Relaxed structures from a DFT study of these cases:
- an O vacancy with added H near the interface of amorphous HfO2 on amorphous In3GaZn2O8
- an O vacancy near the interface of amorphous HfO2 on amorphous In3GaZn2O8

They can include metastable forms and reference structures, such as a clean host or a free molecule. Learned potentials proposed many of the starting structures, and made any amorphous part.

A periodic cell (Ga10HHf40In30O159Zn20, charge +3), relaxed in r2SCAN:
260
Lattice="11 0 0 0 11 0 0 0 26.6804" pbc="T T T"
In 1.707 9.265 0.281
O 4.309 5.747 0.352
O 5.043 0.021 0.534
Ga 0.828 4.093 0.749
O 3.457 8.27 0.748
In 9.617 1.844 0.946
O 10.502 5.404 0.92
Zn 5.015 1.89 1.085
O 0.388 7.795 1.136
O 6.97 5.314 1.438
Zn 6.887 7.405 1.443
O 7.408 9.655 1.488
O 8.839 7.346 1.599
In 9.606 9.393 1.8
O 0.549 2.63 1.906
O 0.692 10.216 1.931
In 1.849 0.97 2.023
O 1.915 5.036 2.038
In 4.842 9.518 1.977
In 3.639 6.514 2.137
Zn 7.202 0.446 2.221
In 8.853 5.28 2.336
O 3.538 2.179 2.444
Zn 5.873 4.136 2.45
Ga 0.712 6.463 2.412
O 9.223 0.416 2.462
O 6.376 2.286 2.512
O 9.114 3.221 2.765
O 5.371 7.623 2.789
O 3.124 10.431 2.972
Zn 2.996 3.81 3.336
O 2.093 7.331 3.326
O 4.568 5.031 3.508
O 5.792 10.726 3.546
O 10.499 5.899 3.68
In 1.541 9.25 3.725
Zn 4.267 0.893 3.817
Zn 7.709 2.462 3.936
O 10.254 9.106 3.916
In 10.964 3.463 3.952
O 0.704 1.328 4.191
O 7.876 5.657 4.251
In 9.969 0.171 4.472
In 5.763 6.599 4.678
In 9.23 7.394 4.68
O 8.026 0.738 4.91
O 1.851 3.831 4.903
O 7.274 8.106 4.956
In 6.665 9.984 5.299
O 3.574 1.358 5.518
O 9.781 3.707 5.646
O 7.027 3.128 5.674
O 3.845 6.92 5.735
O 1.861 9.3 5.785
Ga 8.067 4.685 5.859
In 1.594 1.387 6.113
In 2.629 5.266 6.231
O 6.298 5.521 6.388
O 4.812 9.701 6.447
O 10.761 0.159 6.471
O 9.901 7.958 6.575
Ga 3.36 8.49 6.55
Ga 4.259 0.407 6.944
In 7.686 1.492 6.893
Zn 5.494 3.588 6.893
Zn 0.28 9.259 6.934
O 7.692 10.399 7.133
O 5.63 1.516 7.455
O 3.802 4.191 7.539
O 8.786 5.346 7.484
O 1.019 5.596 7.464
In 10.587 4.064 7.63
O 0.928 2.362 7.897
O 2.725 0.314 7.95
Ga 9.175 7.07 7.96
O 9.107 2.393 8.059
Zn 6.389 6.079 8.18
O 2.789 8.136 8.29
In 10.472 0.796 8.468
O 6.338 4.104 8.826
O 7.561 7.604 8.815
In 7.088 9.716 8.914
O 0.213 9.803 8.893
Zn 1.464 6.74 8.979
Zn 2.272 1.929 9.271
O 10.395 7.037 9.355
Zn 5.541 1.323 9.454
In 2.436 9.764 9.529
In 4.321 4.468 9.575
O 5.252 10.322 9.694
O 7.396 1.271 9.785
In 8.046 3.381 9.753
O 10.096 4.245 9.79
O 4.075 2.415 9.9
O 5.316 6.459 9.852
O 2.662 5.709 10.253
O 8.711 9.849 10.299
Ga 10.408 8.788 10.359
O 10.45 1.144 10.487
O 2.34 0.434 10.734
O 1.292 8.153 10.722
Ga 9.838 5.86 10.82
In 7.05 6.986 11.015
O 1.735 2.99 11.133
O 8.035 5.193 11.186
In 3.829 7.182 11.164
H 7.577 9.377 11.219
In 8.59 0.671 11.401
In 10.697 3.026 11.522
O 9.181 7.557 11.48
O 3.603 9.15 11.602
Ga 5.161 10.151 11.594
O 6.733 9.019 11.666
Zn 0.792 0.349 11.825
O 8.603 2.726 11.805
In 3.556 1.952 11.914
O 4.09 4.106 12.061
In 2.062 4.802 12.126
O 5.468 0.919 12.226
O 10.92 5.205 12.213
O 10.765 9.698 12.202
O 5.495 6.738 12.59
In 1.403 8.342 12.808
Zn 8.07 4.175 12.952
O 10.918 1.532 13.086
O 2.676 6.599 13.175
Ga 5.043 5.071 13.27
In 9.26 8.69 13.261
O 8.244 0.071 13.516
O 2.647 1.031 13.57
O 5.207 9.95 13.739
O 6.368 3.9 13.76
O 10.832 7.444 13.931
O 1.279 3.899 14.005
Zn 5.927 8.119 13.98
Hf 6.29 0.558 14.174
O 7.775 7.78 14.218
Zn 3.355 10.388 14.329
O 9.207 4.577 14.445
Hf 0.016 5.529 14.441
Zn 9.802 0.686 14.552
Hf 1.189 1.997 14.695
O 2.29 8.754 14.677
O 4.385 5.262 15.013
O 5.088 1.815 15.212
O 0.485 10.882 15.318
Hf 3.179 6.986 15.372
O 10.339 2.282 15.604
Zn 8.32 6.647 15.616
O 4.932 8.005 15.654
Hf 5.802 3.827 15.762
O 1.535 5.889 15.868
O 6.62 10.689 16.027
O 7.521 2.492 16.124
O 2.425 2.33 16.296
O 10.024 5.917 16.293
O 3.19 10.682 16.272
Hf 9.209 3.784 16.431
O 7.034 5.278 16.36
Hf 1.37 9.71 16.67
Hf 4.18 1.253 16.978
O 7.637 7.857 17.084
Hf 5.856 8.939 17.196
O 2.518 7.85 17.267
O 10.811 8.309 17.349
Hf 7.713 0.875 17.435
O 4.703 3.397 17.365
O 0.074 4.015 17.54
O 9.411 10.668 17.561
Hf 0.653 6.445 17.683
Hf 1.927 3.332 17.956
O 8.564 4.551 18.199
O 5.907 1.248 18.32
O 9.188 2.05 18.261
Hf 9.031 8.787 18.331
Hf 7.075 6 18.358
O 5.324 7.404 18.393
O 4.524 9.935 18.447
O 1.272 10.709 18.417
O 7.228 9.994 18.601
O 3.32 1.947 18.743
O 2.147 5.181 18.712
Hf 10.457 0.547 19.213
O 0.849 2.134 19.157
O 5.939 4.857 19.377
Hf 3.602 8.151 19.375
Hf 5.22 3.034 19.498
Hf 10.007 3.657 19.458
O 10.654 5.844 19.465
O 8.339 7.159 19.489
O 1.466 7.711 19.699
O 10.004 9.505 19.949
Hf 2.461 0.692 20.146
Hf 5.867 10.684 20.089
O 6.81 2.45 20.506
O 3.6 6.573 20.63
O 4.485 1.035 20.741
O 9.789 1.922 20.699
O 8.668 4.5 20.716
Hf 1.496 5.78 20.656
O 2.687 9.709 20.701
O 5.032 9.021 20.882
O 0.601 0.174 20.994
O 0.442 3.998 21.046
O 4.244 3.694 21.152
Hf 9.27 6.334 21.165
Hf 0.681 9.066 21.192
O 7.284 10.658 21.436
O 2.256 1.927 21.75
O 0.085 6.987 21.85
Hf 7.477 3.483 22.025
Hf 0.26 2.138 22.114
O 8.014 7.607 22.099
Hf 4.375 5.507 22.229
O 6.386 5.192 22.405
O 2.239 5.653 22.537
Hf 3.877 9.13 22.617
Hf 4.127 2.155 22.683
Hf 8.186 9.519 22.696
O 1.939 8.57 22.81
O 10.205 9.401 22.785
O 4.17 0.029 23.122
O 8.835 5.347 23.074
O 6.172 2.352 23.256
O 8.902 2.598 23.274
O 4.78 7.37 23.264
O 4.017 4.063 23.632
O 0.583 0.678 23.727
O 0.427 3.258 23.82
Hf 7.241 6.577 23.822
Hf 1.343 6.874 23.853
O 7.256 8.632 24.284
O 8.602 10.909 24.271
O 3.205 1.838 24.575
Hf 9.715 4.205 24.555
Hf 7.508 1.692 24.69
Hf 10.5 10.246 24.699
O 6.116 0.18 24.935
O 10.915 5.913 24.902
O 3.721 9.193 24.862
O 5.735 5.803 25.021
O 2.789 6.308 25.061
O 0.579 8.503 25.245
Hf 4.109 0.115 25.281
Hf 1.163 1.897 25.281
O 8.023 3.505 25.48
O 8.399 6.247 25.498
Hf 3.85 4.32 25.609
Hf 4.469 7.386 25.626
Hf 7.273 9.885 26.091
O 10.83 0.564 26.204
O 10.585 3.131 26.197
O 9.279 9.144 26.225
O 2.157 3.517 26.291
Zn 6.753 4.682 26.316
O 5.282 3.156 26.363
Hf 10.018 7.115 26.36
O 2.368 0.317 26.522
O 6.023 8.298 26.578
O 7.907 0.965 26.658

A periodic cell (Ga10HHf40In30O159Zn20, net moment 1 μB), relaxed in r2SCAN:
260
Lattice="11 0 0 0 11 0 0 0 26.6804" pbc="T T T"
O 4.326 5.734 0.321
In 1.721 9.251 0.27
O 5.076 10.985 0.493
Ga 0.823 4.077 0.741
O 3.474 8.254 0.717
O 10.487 5.378 0.884
In 9.615 1.824 0.953
Zn 5.073 1.853 1.079
O 0.407 7.763 1.11
O 6.992 5.282 1.42
Zn 6.896 7.375 1.42
O 7.409 9.655 1.476
O 8.845 7.329 1.557
In 9.611 9.371 1.796
O 0.561 2.601 1.891
O 0.697 10.197 1.898
In 1.86 0.951 2.019
O 1.931 5.037 1.983
In 4.86 9.498 1.965
In 3.66 6.49 2.117
Zn 7.227 0.386 2.345
In 8.875 5.253 2.331
O 3.567 2.151 2.404
Ga 0.734 6.448 2.406
O 9.235 0.389 2.47
O 6.417 2.244 2.512
Zn 5.928 4.095 2.469
O 9.132 3.187 2.757
O 5.389 7.595 2.753
O 3.13 10.405 2.931
Zn 3.023 3.783 3.302
O 2.117 7.329 3.293
O 4.596 5.003 3.47
O 5.781 10.678 3.56
O 10.508 5.888 3.657
In 1.546 9.239 3.72
Zn 4.259 0.862 3.814
O 10.27 9.061 3.888
Zn 7.75 2.432 3.966
In 10.981 3.395 3.982
O 0.706 1.273 4.231
O 7.885 5.596 4.238
In 9.964 0.11 4.505
In 5.779 6.556 4.666
In 9.249 7.355 4.687
O 1.858 3.895 4.813
O 8.013 0.67 4.929
O 7.289 8.067 4.895
In 6.653 9.917 5.343
O 3.522 1.359 5.475
O 7.05 3.083 5.68
O 9.787 3.643 5.661
O 3.856 6.887 5.68
O 1.883 9.272 5.776
Ga 8.088 4.642 5.867
In 1.552 1.223 6.204
In 2.623 5.24 6.214
O 6.325 5.49 6.384
O 4.764 9.702 6.363
O 10.692 0.056 6.511
Ga 3.387 8.443 6.534
O 9.916 7.933 6.57
Ga 4.27 0.417 6.877
In 7.654 1.416 6.93
Zn 5.503 3.574 6.871
Zn 0.334 9.181 6.952
O 7.497 10.344 7.228
O 5.593 1.549 7.436
O 3.826 4.199 7.513
O 8.819 5.313 7.474
O 1.026 5.519 7.474
In 10.578 3.973 7.675
O 2.755 0.334 7.901
O 0.855 2.259 7.937
Ga 9.174 7.05 7.958
O 9.068 2.297 8.12
Zn 6.423 6.043 8.187
O 2.914 8.072 8.293
In 10.342 0.569 8.559
O 6.356 4.054 8.827
O 7.57 7.558 8.795
O 0.533 9.749 8.847
Zn 1.514 6.71 8.949
In 7.063 9.695 9.127
Zn 2.176 1.921 9.327
O 10.451 6.992 9.305
Zn 5.436 1.279 9.416
In 2.665 9.806 9.485
In 4.34 4.449 9.551
O 4.968 10.342 9.662
O 7.294 1.097 9.781
In 8.019 3.299 9.783
O 10.05 4.202 9.821
O 5.325 6.42 9.839
O 9.108 9.983 9.76
O 4.017 2.425 9.895
O 2.688 5.649 10.236
Ga 10.573 8.766 10.234
O 10.462 1.168 10.534
O 1.409 8.025 10.686
O 2.349 0.431 10.751
Ga 9.822 5.86 10.787
In 7.055 7.071 11.004
In 3.812 7.219 11.053
O 1.678 2.953 11.2
O 8.021 5.232 11.205
In 8.591 0.489 11.29
O 9.206 7.617 11.347
O 6.706 9.128 11.261
In 10.627 3.004 11.597
Ga 5.169 10.135 11.604
O 3.582 9.131 11.735
O 8.51 2.627 11.805
Zn 0.799 0.369 11.856
In 3.561 1.934 11.918
O 4.082 4.079 12.092
In 2.059 4.798 12.098
O 10.882 9.652 12.104
O 10.898 5.207 12.195
O 5.469 0.926 12.267
O 5.461 6.775 12.565
In 1.474 8.344 12.765
H 8.341 10.582 12.833
Zn 8.052 4.17 12.918
In 9.296 8.686 13.116
O 10.848 1.484 13.174
O 2.632 6.569 13.222
Ga 5.02 5.109 13.253
O 2.652 0.999 13.578
O 5.266 9.94 13.741
O 6.384 4.019 13.807
O 10.835 7.459 13.879
O 1.283 3.916 13.972
Zn 5.907 8.104 13.97
O 7.787 7.849 14.144
Hf 6.201 0.639 14.268
Zn 3.388 10.358 14.348
O 9.206 4.596 14.413
Hf 0.018 5.548 14.396
Hf 1.234 2.029 14.692
O 2.268 8.77 14.695
Zn 9.847 0.75 14.766
O 4.346 5.312 15.001
O 8.043 0.463 15.116
O 5.033 1.99 15.141
Hf 3.151 6.992 15.357
O 0.519 10.944 15.388
Zn 8.309 6.737 15.583
O 10.459 2.443 15.673
O 4.913 8.007 15.654
Hf 5.782 3.946 15.797
O 1.515 5.897 15.868
O 5.904 10.88 16.23
O 2.449 2.375 16.275
O 7.458 2.769 16.292
O 10.007 5.958 16.255
O 3.141 10.719 16.298
Hf 9.235 3.862 16.425
O 6.95 5.471 16.368
Hf 1.385 9.731 16.687
Hf 4.297 1.222 16.942
O 7.618 7.96 17.045
Hf 7.747 0.902 17.23
Hf 5.793 8.97 17.2
O 2.514 7.856 17.294
O 4.66 3.436 17.381
O 10.797 8.309 17.359
O 0.11 4.123 17.598
O 9.445 10.705 17.56
Hf 0.639 6.435 17.672
Hf 1.984 3.342 17.936
O 9.187 2.084 18.209
O 8.588 4.654 18.192
O 5.971 1.322 18.343
Hf 9.03 8.832 18.31
Hf 7.068 6.058 18.35
O 5.299 7.439 18.422
O 4.483 9.964 18.511
O 7.219 10.053 18.505
O 1.274 10.693 18.46
O 3.344 1.92 18.715
O 2.168 5.207 18.725
O 0.861 2.146 19.115
Hf 10.449 0.583 19.196
Hf 10.01 3.688 19.429
O 5.957 4.878 19.357
Hf 3.584 8.184 19.379
Hf 5.24 3.049 19.471
O 10.655 5.887 19.492
O 8.343 7.218 19.477
O 1.462 7.74 19.727
O 9.992 9.537 19.951
Hf 5.9 10.743 20.041
Hf 2.475 0.696 20.114
O 6.815 2.492 20.532
Hf 1.501 5.797 20.647
O 4.506 1.06 20.738
O 9.795 1.951 20.675
O 8.678 4.525 20.706
O 3.604 6.615 20.653
O 2.696 9.729 20.725
O 5.066 9.074 20.897
O 0.603 0.203 20.989
O 0.451 4.007 21.026
O 4.244 3.718 21.134
Hf 9.278 6.358 21.143
Hf 0.679 9.095 21.187
O 7.33 10.681 21.382
O 2.267 1.941 21.726
O 0.083 6.997 21.868
Hf 7.491 3.518 22.029
Hf 0.271 2.151 22.088
O 8.018 7.622 22.085
Hf 4.377 5.518 22.219
O 6.388 5.221 22.386
O 2.239 5.651 22.53
Hf 3.894 9.145 22.594
Hf 4.136 2.168 22.656
Hf 8.192 9.538 22.666
O 1.947 8.579 22.805
O 10.209 9.407 22.774
O 4.171 0.045 23.109
O 8.836 5.354 23.063
O 6.179 2.374 23.25
O 8.921 2.606 23.259
O 4.791 7.378 23.262
O 4.023 4.071 23.619
O 0.584 0.68 23.713
O 0.439 3.261 23.804
Hf 7.245 6.598 23.809
Hf 1.343 6.884 23.835
O 8.614 10.923 24.235
O 7.257 8.657 24.257
Hf 9.727 4.208 24.543
O 3.21 1.851 24.554
Hf 7.523 1.697 24.669
Hf 10.499 10.247 24.692
O 3.743 9.201 24.846
O 6.127 0.191 24.901
O 10.921 5.913 24.886
O 5.747 5.796 24.998
O 2.794 6.311 25.041
O 0.58 8.505 25.231
Hf 4.117 0.124 25.259
Hf 1.167 1.889 25.269
O 8.023 3.521 25.449
O 8.401 6.265 25.473
Hf 3.852 4.305 25.596
Hf 4.478 7.383 25.603
Hf 7.265 9.901 26.088
O 10.839 0.554 26.193
O 10.582 3.108 26.178
O 9.274 9.147 26.204
O 5.282 3.132 26.343
O 2.15 3.517 26.267
Zn 6.743 4.671 26.302
Hf 10.02 7.112 26.351
O 2.38 0.313 26.494
O 6.046 8.277 26.548
O 7.929 0.967 26.613

A periodic cell (Ga10HHf40In30O159Zn20, charge +2, net moment 1 μB), relaxed in r2SCAN:
260
Lattice="11 0 0 0 11 0 0 0 26.6804" pbc="T T T"
O 4.304 5.739 0.344
In 1.708 9.262 0.283
O 5.045 0.007 0.52
Ga 0.822 4.09 0.745
O 3.459 8.262 0.737
In 9.608 1.841 0.944
O 10.494 5.396 0.905
Zn 5.021 1.876 1.085
O 0.393 7.78 1.123
O 6.965 5.306 1.432
Zn 6.885 7.399 1.438
O 7.408 9.654 1.482
O 8.837 7.341 1.575
In 9.607 9.386 1.801
O 0.54 2.624 1.89
O 0.693 10.203 1.924
In 1.835 0.966 2.047
O 1.91 5.027 2.036
In 4.837 9.513 1.977
In 3.641 6.503 2.134
Zn 7.21 0.425 2.267
In 8.851 5.28 2.331
O 3.536 2.171 2.436
Ga 0.714 6.46 2.41
O 9.227 0.408 2.457
O 6.377 2.272 2.509
Zn 5.88 4.124 2.459
O 9.107 3.217 2.748
O 5.371 7.614 2.775
O 3.122 10.423 2.968
Zn 2.996 3.799 3.344
O 2.097 7.33 3.314
O 4.565 5.022 3.501
O 5.787 10.709 3.546
O 10.499 5.891 3.672
In 1.542 9.245 3.739
Zn 4.27 0.888 3.814
Zn 7.713 2.466 3.937
In 10.956 3.46 3.945
O 10.256 9.095 3.908
O 0.71 1.32 4.17
O 7.872 5.651 4.242
In 9.973 0.162 4.479
In 5.762 6.597 4.676
In 9.233 7.388 4.694
O 8.025 0.735 4.9
O 1.847 3.805 4.913
O 7.273 8.103 4.944
In 6.665 9.979 5.311
O 3.578 1.357 5.51
O 9.776 3.705 5.64
O 7.022 3.127 5.668
O 3.849 6.913 5.73
O 1.866 9.273 5.795
Ga 8.063 4.684 5.856
In 1.596 1.442 6.1
In 2.627 5.262 6.234
O 6.297 5.516 6.384
O 10.78 0.174 6.466
O 4.812 9.698 6.454
O 9.902 7.973 6.58
Ga 3.369 8.477 6.563
Ga 4.253 0.406 6.94
In 7.686 1.493 6.891
Zn 5.491 3.585 6.894
Zn 0.285 9.272 6.94
O 7.702 10.4 7.135
O 5.627 1.514 7.453
O 3.793 4.177 7.538
O 8.79 5.358 7.474
O 1.014 5.606 7.459
In 10.581 4.074 7.632
O 0.927 2.379 7.904
O 2.723 0.327 7.952
Ga 9.177 7.08 7.964
O 9.102 2.403 8.061
Zn 6.393 6.082 8.176
O 2.81 8.13 8.309
In 10.472 0.805 8.465
O 6.336 4.111 8.821
O 7.56 7.602 8.818
In 7.084 9.717 8.914
O 0.219 9.81 8.899
Zn 1.46 6.745 8.979
Zn 2.276 1.939 9.27
Zn 5.532 1.319 9.448
O 10.398 7.042 9.36
In 2.433 9.778 9.521
In 4.32 4.472 9.571
O 5.24 10.319 9.704
O 7.386 1.279 9.791
In 8.039 3.384 9.757
O 10.091 4.253 9.796
O 5.311 6.464 9.845
O 4.077 2.421 9.907
O 2.657 5.708 10.257
O 8.709 9.85 10.303
Ga 10.409 8.793 10.363
O 10.442 1.148 10.489
O 2.342 0.441 10.74
O 1.306 8.155 10.726
Ga 9.834 5.866 10.827
In 7.044 6.993 11.012
O 1.731 2.995 11.143
In 3.816 7.209 11.13
O 8.028 5.198 11.194
H 7.573 9.383 11.23
In 8.579 0.673 11.403
In 10.693 3.029 11.52
O 9.182 7.56 11.485
Ga 5.159 10.156 11.601
O 6.733 9.026 11.686
O 3.598 9.16 11.652
Zn 0.783 0.349 11.816
O 8.602 2.729 11.815
In 3.553 1.955 11.918
O 4.083 4.102 12.078
In 2.063 4.811 12.13
O 5.468 0.923 12.241
O 10.918 5.209 12.224
O 10.771 9.699 12.206
O 5.473 6.747 12.584
In 1.408 8.353 12.816
Zn 8.074 4.186 12.953
O 10.927 1.535 13.092
O 2.655 6.597 13.211
Ga 5.041 5.08 13.268
In 9.253 8.695 13.264
O 8.241 0.085 13.537
O 2.657 1.04 13.588
O 6.373 3.919 13.768
O 5.212 9.953 13.762
O 10.832 7.454 13.944
O 1.282 3.907 14.02
Zn 5.922 8.117 13.973
Hf 6.291 0.563 14.175
O 7.767 7.766 14.216
Zn 3.356 10.386 14.328
Hf 0.022 5.539 14.444
O 9.209 4.588 14.453
Zn 9.808 0.685 14.555
Hf 1.191 2.005 14.691
O 2.284 8.76 14.701
O 4.385 5.264 15.018
O 5.095 1.829 15.217
O 0.49 10.891 15.332
Hf 3.178 6.98 15.369
O 10.339 2.285 15.609
Zn 8.324 6.645 15.613
O 4.93 8.002 15.658
Hf 5.802 3.836 15.762
O 1.538 5.889 15.884
O 6.614 10.697 16.041
O 7.523 2.502 16.137
O 2.429 2.334 16.3
O 10.028 5.922 16.303
O 3.2 10.686 16.28
Hf 9.215 3.787 16.43
O 7.032 5.287 16.366
Hf 1.38 9.712 16.665
Hf 4.184 1.261 16.973
O 7.639 7.862 17.084
Hf 5.857 8.941 17.191
O 2.525 7.849 17.285
Hf 7.713 0.879 17.437
O 4.704 3.406 17.371
O 10.816 8.315 17.353
O 0.076 4.013 17.546
O 9.412 10.67 17.563
Hf 0.656 6.452 17.689
Hf 1.93 3.334 17.957
O 8.565 4.55 18.2
O 5.907 1.251 18.323
O 9.193 2.048 18.267
Hf 9.033 8.79 18.328
Hf 7.077 6.002 18.358
O 5.329 7.404 18.395
O 1.278 10.709 18.421
O 4.528 9.93 18.452
O 7.231 9.996 18.605
O 3.323 1.949 18.744
O 2.149 5.18 18.718
Hf 10.461 0.546 19.211
O 0.853 2.132 19.158
O 5.942 4.861 19.382
Hf 3.6 8.149 19.365
Hf 5.222 3.037 19.496
Hf 10.009 3.655 19.457
O 10.655 5.842 19.468
O 8.345 7.16 19.487
O 1.461 7.708 19.701
O 10.004 9.506 19.949
Hf 2.464 0.69 20.142
Hf 5.868 10.681 20.087
O 6.813 2.454 20.503
O 3.6 6.575 20.629
O 4.488 1.035 20.74
O 9.793 1.918 20.7
O 8.67 4.499 20.713
Hf 1.496 5.777 20.656
O 2.691 9.706 20.696
O 5.038 9.02 20.885
O 0.605 0.171 20.994
O 0.443 3.997 21.046
O 4.242 3.694 21.148
Hf 9.272 6.331 21.163
Hf 0.682 9.065 21.19
O 7.286 10.66 21.434
O 2.258 1.926 21.746
O 0.085 6.984 21.852
Hf 7.479 3.485 22.025
Hf 0.263 2.135 22.114
O 8.015 7.604 22.093
Hf 4.375 5.507 22.225
O 6.385 5.191 22.401
O 2.24 5.651 22.535
Hf 3.88 9.126 22.613
Hf 4.127 2.154 22.679
Hf 8.189 9.517 22.69
O 1.942 8.568 22.805
O 10.209 9.397 22.781
O 4.163 0.028 23.115
O 8.832 5.343 23.067
O 6.172 2.35 23.247
O 8.905 2.596 23.268
O 4.785 7.366 23.259
O 4.018 4.062 23.626
O 0.584 0.676 23.724
O 0.429 3.256 23.816
Hf 7.239 6.576 23.819
Hf 1.341 6.874 23.851
O 7.258 8.633 24.275
O 8.606 10.909 24.258
O 3.207 1.84 24.571
Hf 9.715 4.202 24.552
Hf 7.51 1.686 24.682
Hf 10.5 10.242 24.698
O 6.115 0.177 24.922
O 10.914 5.91 24.893
O 3.728 9.188 24.852
O 5.735 5.796 25.017
O 2.789 6.306 25.053
O 0.581 8.501 25.239
Hf 4.106 0.112 25.276
Hf 1.162 1.89 25.284
O 8.015 3.506 25.464
O 8.399 6.244 25.486
Hf 3.848 4.311 25.605
Hf 4.469 7.381 25.625
Hf 7.269 9.887 26.09
O 10.827 0.558 26.2
O 10.578 3.121 26.186
O 9.277 9.142 26.214
O 2.149 3.519 26.281
Zn 6.746 4.671 26.315
O 5.276 3.144 26.356
Hf 10.016 7.113 26.355
O 2.366 0.312 26.508
O 7.91 0.963 26.637
O 6.029 8.289 26.564
